Relaxed structures: Ga(010) on ZrO2(101) (tetragonal zirconia structure)

The metal film is strained to fit the substrate, and the learned potential PET-MAD placed it. DFT then relaxed the substrate's upper half and the film's two nearest planes, with the rest of the film rigid.

The interface (72 Ga, 60 O and 30 Zr atoms), relaxed in r2SCAN+rVV10:
162
Lattice="-6.3211 -7.187 0 6.3211 -10.7805 0 0 0 30.0135" pbc="T T F"
O -1.021 -15.983 5.5
O -1.021 -12.389 5.5
O -1.021 -8.796 5.5
O -1.021 -5.202 5.5
O -1.021 -1.609 5.5
O 1.806 -14.33 5.751
O 1.806 -10.736 5.751
O -4.515 -7.143 5.751
O 1.806 -7.143 5.751
O 1.806 -3.549 5.751
Zr 0.832 -16.095 6.36
Zr 0.832 -12.501 6.36
Zr 0.832 -8.908 6.36
Zr 0.832 -5.314 6.36
Zr 0.832 -1.721 6.36
Zr -2.247 -10.854 6.455
Zr 4.074 -10.854 6.455
Zr -2.247 -7.261 6.455
Zr 4.074 -7.261 6.455
Zr -2.247 -3.667 6.455
O -3.082 -12.584 7.049
O 3.239 -12.584 7.049
O -3.082 -8.99 7.049
O 3.239 -8.99 7.049
O -3.082 -5.397 7.049
O -0.366 -14.265 7.276
O -0.366 -10.671 7.276
O 5.955 -10.671 7.276
O -0.366 -7.078 7.276
O -0.366 -3.484 7.276
O 1.065 -16.073 8.438
O 1.065 -12.48 8.438
O -5.257 -8.886 8.438
O 1.065 -8.886 8.438
O 1.065 -5.293 8.438
O -2.499 -10.78 8.737
O 3.822 -10.78 8.737
O -2.499 -7.187 8.737
O 3.822 -7.187 8.737
O -2.499 -3.594 8.737
Zr -0.193 -14.374 9.327
Zr 2.968 -12.577 9.327
Zr -0.193 -10.78 9.327
Zr 6.129 -10.78 9.327
Zr -3.353 -8.984 9.327
Zr 2.968 -8.984 9.327
Zr -0.193 -7.187 9.327
Zr -3.353 -5.39 9.327
Zr 2.968 -5.39 9.327
Zr -0.193 -3.594 9.327
O -1.058 -1.806 9.826
O -1.064 -12.576 9.872
O -1.073 -8.964 9.912
O -1.062 -5.403 9.941
O -1.044 -16.157 9.968
O 1.667 -14.23 10.211
O 1.664 -10.69 10.241
O -4.601 -7.079 10.231
O 1.738 -7.092 10.165
O 1.643 -3.592 10.239
O 3.219 -12.395 11.434
O -3.193 -9.072 11.356
O 3.15 -8.9 11.378
O -3.124 -5.081 11.438
O -3.125 -12.477 11.476
O 5.709 -10.838 11.63
O -0.374 -7.229 11.594
O -0.575 -14.34 11.727
O -0.627 -10.772 11.689
O -0.628 -3.598 11.787
Zr 1.796 -14.335 12.249
Zr 5.034 -9.042 12.209
Zr 1.822 -7.199 12.204
Zr 1.911 -10.732 12.304
Zr -1.341 -8.95 12.271
Zr -4.437 -7.207 12.292
Zr -1.262 -5.539 12.259
Zr 1.838 -3.583 12.293
Zr -1.27 -12.56 12.371
Zr -1.299 -1.843 12.453
O 0.902 -16.19 12.652
O 0.919 -12.517 12.686
O 0.941 -1.784 12.68
O 0.968 -8.998 12.787
O 0.944 -5.425 12.762
O -2.531 -7.166 12.912
O 3.791 -10.357 13.424
O -2.713 -10.414 13.46
O 3.478 -7.197 13.454
O 3.382 -13.879 13.557
Ga 0.62 -15.467 15.214
Ga -0.505 -8.24 15.191
Ga -1.392 -5.752 15.249
Ga -0.381 -1.673 15.231
Ga 2.725 -13.851 15.348
Ga -1.227 -12.518 15.287
Ga 1.419 -11.365 15.28
Ga -2.441 -10.05 15.325
Ga 3.567 -9.952 15.319
Ga -4.706 -7.177 15.347
Ga 0.602 -4.123 15.261
Ga 3.16 -7.163 15.352
Ga 1.621 -8.865 16.784
Ga 0.716 -6.404 16.823
Ga 2.8 -4.807 16.773
Ga -1.272 -14.889 16.933
Ga 3.818 -11.98 16.906
Ga -0.371 -10.512 16.938
Ga 5.83 -10.191 16.868
Ga -4.636 -9.413 16.862
Ga -2.568 -7.729 16.859
Ga -3.522 -5.275 16.859
Ga -1.423 -3.597 16.914
Ga 0.618 -13.145 16.97
Ga 0.197 -17.52 19.29
Ga 1.25 -13.328 19.29
Ga -2.964 -12.13 19.29
Ga 3.168 -11.627 19.29
Ga -1.046 -10.429 19.29
Ga 2.304 -9.136 19.29
Ga -1.91 -7.938 19.29
Ga 4.221 -7.435 19.29
Ga 0.007 -6.237 19.29
Ga -4.207 -5.039 19.29
Ga -0.857 -3.745 19.29
Ga 1.061 -2.044 19.29
Ga 0.007 -15.22 20.715
Ga 3.357 -13.927 20.715
Ga -0.857 -12.729 20.715
Ga 1.061 -11.028 20.715
Ga -3.153 -9.83 20.715
Ga 4.411 -9.734 20.715
Ga 0.197 -8.537 20.715
Ga -4.017 -7.339 20.715
Ga 2.114 -6.836 20.715
Ga -2.1 -5.638 20.715
Ga 1.25 -4.344 20.715
Ga -1.046 -1.445 20.715
Ga 0.724 -15.424 23.072
Ga 2.641 -13.723 23.072
Ga -1.573 -12.525 23.072
Ga 1.777 -11.232 23.072
Ga -2.437 -10.034 23.072
Ga 3.694 -9.531 23.072
Ga -0.52 -8.333 23.072
Ga -4.734 -7.135 23.072
Ga 2.831 -7.039 23.072
Ga -1.383 -5.841 23.072
Ga 0.534 -4.141 23.072
Ga -0.33 -1.649 23.072
Ga -1.383 -14.825 24.497
Ga 0.534 -13.124 24.497
Ga 3.884 -11.831 24.497
Ga -0.33 -10.633 24.497
Ga 5.801 -10.13 24.497
Ga -4.544 -9.435 24.497
Ga 1.587 -8.932 24.497
Ga -2.627 -7.734 24.497
Ga 0.724 -6.44 24.497
Ga -3.49 -5.243 24.497
Ga 2.641 -4.739 24.497
Ga -1.573 -3.542 24.497

The strained film alone (72 Ga atoms), relaxed in r2SCAN+rVV10:
72
Lattice="-6.3211 -7.187 0 6.3211 -10.7805 0 0 0 30.0135" pbc="T T F"
Ga 3.011 -13.935 14.762
Ga 1.785 -11.42 14.829
Ga 0.75 -15.439 14.856
Ga -0.553 -8.114 14.927
Ga -1.521 -5.623 14.911
Ga -0.466 -1.685 14.857
Ga -1.048 -12.724 14.976
Ga 0.701 -4.086 14.95
Ga -4.666 -7.153 15.055
Ga -2.042 -9.932 16.108
Ga 3.54 -9.68 16.165
Ga 3.17 -6.948 16.414
Ga 1.241 -13.389 16.817
Ga 5.997 -10.398 16.832
Ga -4.784 -9.232 16.816
Ga -2.599 -7.522 16.84
Ga 0.424 -6.185 16.818
Ga -3.592 -5.117 16.842
Ga 2.577 -4.509 16.832
Ga 3.837 -12.164 16.877
Ga 1.232 -8.711 16.868
Ga -1.249 -3.656 16.853
Ga -0.851 -15.021 17
Ga 0.074 -11.018 17.044
Ga 0.197 -17.52 19.29
Ga 1.25 -13.328 19.29
Ga -2.964 -12.13 19.29
Ga 3.168 -11.627 19.29
Ga -1.046 -10.429 19.29
Ga 2.304 -9.136 19.29
Ga -1.91 -7.938 19.29
Ga 4.221 -7.435 19.29
Ga 0.007 -6.237 19.29
Ga -4.207 -5.039 19.29
Ga -0.857 -3.745 19.29
Ga 1.061 -2.044 19.29
Ga 0.007 -15.22 20.715
Ga 3.357 -13.927 20.715
Ga -0.857 -12.729 20.715
Ga 1.061 -11.028 20.715
Ga -3.153 -9.83 20.715
Ga 4.411 -9.734 20.715
Ga 0.197 -8.537 20.715
Ga -4.017 -7.339 20.715
Ga 2.114 -6.836 20.715
Ga -2.1 -5.638 20.715
Ga 1.25 -4.344 20.715
Ga -1.046 -1.445 20.715
Ga 0.724 -15.424 23.072
Ga 2.641 -13.723 23.072
Ga -1.573 -12.525 23.072
Ga 1.777 -11.232 23.072
Ga -2.437 -10.034 23.072
Ga 3.694 -9.531 23.072
Ga -0.52 -8.333 23.072
Ga -4.734 -7.135 23.072
Ga 2.831 -7.039 23.072
Ga -1.383 -5.841 23.072
Ga 0.534 -4.141 23.072
Ga -0.33 -1.649 23.072
Ga -1.383 -14.825 24.497
Ga 0.534 -13.124 24.497
Ga 3.884 -11.831 24.497
Ga -0.33 -10.633 24.497
Ga 5.801 -10.13 24.497
Ga -4.544 -9.435 24.497
Ga 1.587 -8.932 24.497
Ga -2.627 -7.734 24.497
Ga 0.724 -6.44 24.497
Ga -3.49 -5.243 24.497
Ga 2.641 -4.739 24.497
Ga -1.573 -3.542 24.497

The substrate's slab alone (60 O and 30 Zr atoms), relaxed in r2SCAN+rVV10:
90
Lattice="-6.3211 -7.187 0 6.3211 -10.7805 0 0 0 30.0135" pbc="T T F"
O -1.021 -15.983 5.5
O -1.021 -12.389 5.5
O -1.021 -8.796 5.5
O -1.021 -5.202 5.5
O -1.021 -1.609 5.5
O 1.806 -14.33 5.751
O 1.806 -10.736 5.751
O -4.515 -7.143 5.751
O 1.806 -7.143 5.751
O 1.806 -3.549 5.751
Zr 0.832 -16.095 6.36
Zr 0.832 -12.501 6.36
Zr 0.832 -8.908 6.36
Zr 0.832 -5.314 6.36
Zr 0.832 -1.721 6.36
Zr -2.247 -10.854 6.455
Zr 4.074 -10.854 6.455
Zr -2.247 -7.261 6.455
Zr 4.074 -7.261 6.455
Zr -2.247 -3.667 6.455
O -3.082 -12.584 7.049
O 3.239 -12.584 7.049
O -3.082 -8.99 7.049
O 3.239 -8.99 7.049
O -3.082 -5.397 7.049
O -0.366 -14.265 7.276
O -0.366 -10.671 7.276
O 5.955 -10.671 7.276
O -0.366 -7.078 7.276
O -0.366 -3.484 7.276
O 1.065 -16.073 8.438
O 1.065 -12.48 8.438
O -5.257 -8.886 8.438
O 1.065 -8.886 8.438
O 1.065 -5.293 8.438
O -2.499 -10.78 8.737
O 3.822 -10.78 8.737
O -2.499 -7.187 8.737
O 3.822 -7.187 8.737
O -2.499 -3.594 8.737
Zr -0.193 -14.374 9.327
Zr 2.968 -12.577 9.327
Zr -0.193 -10.78 9.327
Zr 6.129 -10.78 9.327
Zr -3.353 -8.984 9.327
Zr 2.968 -8.984 9.327
Zr -0.193 -7.187 9.327
Zr -3.353 -5.39 9.327
Zr 2.968 -5.39 9.327
Zr -0.193 -3.594 9.327
O -1.084 -12.574 9.935
O -1.084 -8.98 9.935
O 5.237 -8.98 9.935
O -1.084 -5.387 9.935
O -1.084 -1.793 9.935
O 1.702 -14.277 10.213
O 1.702 -10.683 10.213
O -4.619 -7.09 10.213
O 1.702 -7.09 10.213
O 1.702 -3.496 10.213
O -3.198 -12.471 11.379
O 3.123 -12.471 11.379
O -3.198 -8.877 11.379
O 3.123 -8.877 11.379
O -3.198 -5.284 11.379
O -0.461 -14.375 11.605
O -0.461 -10.781 11.605
O 5.86 -10.781 11.605
O -0.461 -7.188 11.605
O -0.461 -3.595 11.605
Zr -1.315 -12.637 12.194
Zr -1.315 -9.043 12.194
Zr 5.006 -9.043 12.194
Zr -1.315 -5.45 12.194
Zr -1.315 -1.856 12.194
Zr 1.926 -14.309 12.296
Zr 1.926 -10.715 12.296
Zr -4.395 -7.122 12.296
Zr 1.926 -7.122 12.296
Zr 1.926 -3.528 12.296
O 0.958 -16.13 12.909
O 0.958 -12.537 12.909
O 0.958 -8.943 12.909
O 0.958 -5.35 12.909
O 0.958 -1.756 12.909
O -2.532 -10.613 13.143
O 3.789 -10.613 13.143
O -2.532 -7.02 13.143
O 3.789 -7.02 13.143
O -2.532 -3.426 13.143

The strained film alone (72 Ga atoms), relaxed in r2SCAN+rVV10:
72
Lattice="-6.3211 -7.187 0 6.3211 -10.7805 0 0 0 30.0135" pbc="T T F"
Ga 0.76 -15.761 15.09
Ga 2.693 -14.05 15.097
Ga -1.521 -12.852 15.097
Ga 1.813 -11.569 15.09
Ga -2.401 -10.371 15.09
Ga 3.746 -9.857 15.097
Ga -0.468 -8.659 15.097
Ga -4.682 -7.462 15.097
Ga 2.867 -7.376 15.09
Ga -1.347 -6.179 15.09
Ga 0.586 -4.467 15.097
Ga -0.294 -1.986 15.09
Ga -1.383 -15.166 16.771
Ga 0.62 -13.46 16.777
Ga 3.884 -12.172 16.771
Ga -0.33 -10.974 16.771
Ga 5.888 -10.465 16.777
Ga -4.544 -9.776 16.771
Ga 1.674 -9.267 16.777
Ga -2.54 -8.069 16.777
Ga 0.724 -6.782 16.771
Ga -3.49 -5.584 16.771
Ga 2.727 -5.075 16.777
Ga -1.487 -3.877 16.777
Ga 1.308 -13.65 19.221
Ga -2.906 -12.452 19.221
Ga 3.225 -11.949 19.221
Ga -0.989 -10.751 19.221
Ga 2.362 -9.458 19.221
Ga -1.852 -8.26 19.221
Ga 4.279 -7.757 19.221
Ga -6.066 -7.062 19.221
Ga 0.065 -6.559 19.221
Ga -4.149 -5.361 19.221
Ga -0.799 -4.068 19.221
Ga 1.119 -2.367 19.221
Ga 0.065 -15.543 20.646
Ga -0.799 -13.051 20.646
Ga 1.118 -11.35 20.646
Ga -3.096 -10.152 20.646
Ga 4.469 -10.057 20.646
Ga 0.255 -8.859 20.646
Ga -3.959 -7.661 20.646
Ga 2.172 -7.158 20.646
Ga -2.042 -5.96 20.646
Ga 1.308 -4.667 20.646
Ga -2.906 -3.469 20.646
Ga -0.989 -1.768 20.646
Ga 0.781 -15.746 23.003
Ga 2.699 -14.045 23.003
Ga -1.515 -12.848 23.003
Ga 1.835 -11.554 23.003
Ga -2.379 -10.356 23.003
Ga 3.752 -9.853 23.003
Ga -0.462 -8.655 23.003
Ga -4.676 -7.457 23.003
Ga 2.889 -7.362 23.003
Ga -1.326 -6.164 23.003
Ga 0.592 -4.463 23.003
Ga -0.272 -1.971 23.003
Ga -1.325 -15.147 24.428
Ga 0.592 -13.447 24.428
Ga 3.942 -12.153 24.428
Ga -0.272 -10.955 24.428
Ga 5.859 -10.452 24.428
Ga -4.486 -9.757 24.428
Ga 1.645 -9.254 24.428
Ga -2.569 -8.056 24.428
Ga 0.782 -6.763 24.428
Ga -3.433 -5.565 24.428
Ga 2.699 -5.062 24.428
Ga -1.515 -3.864 24.428
